Relaxed crystal structures

RaSiO3 (R-3m), relaxed in r2SCAN:
{"group": "R-3m", "cell": {"a": 5.69, "c": 20.154}, "sites": [["Ra", "3a", 0, 0, 0], ["Ra", "6c", 0, 0, 0.2136], ["Si", "3b", 0, 0, 0.5], ["Si", "6c", 0, 0, 0.3813], ["O", "9e", 0.5, 0, 0], ["O", "18h", 0.1376, 0.8624, 0.5584]]}

SrSiO3 (R-3m), relaxed in r2SCAN:
{"group": "R-3m", "cell": {"a": 5.316, "c": 19.636}, "sites": [["Sr", "3a", 0, 0, 0], ["Sr", "6c", 0, 0, 0.2132], ["Si", "3b", 0, 0, 0.5], ["Si", "6c", 0, 0, 0.38], ["O", "9e", 0.5, 0, 0], ["O", "18h", 0.1481, 0.8519, 0.558]]}

RaSnO3 (R-3m), relaxed in r2SCAN:
{"group": "R-3m", "cell": {"a": 6.03, "c": 22.9}, "sites": [["Ra", "3a", 0, 0, 0], ["Ra", "6c", 0, 0, 0.2137], ["Sn", "3b", 0, 0, 0.5], ["Sn", "6c", 0, 0, 0.3792], ["O", "9e", 0.5, 0, 0], ["O", "18h", 0.1515, 0.8485, 0.5588]]}
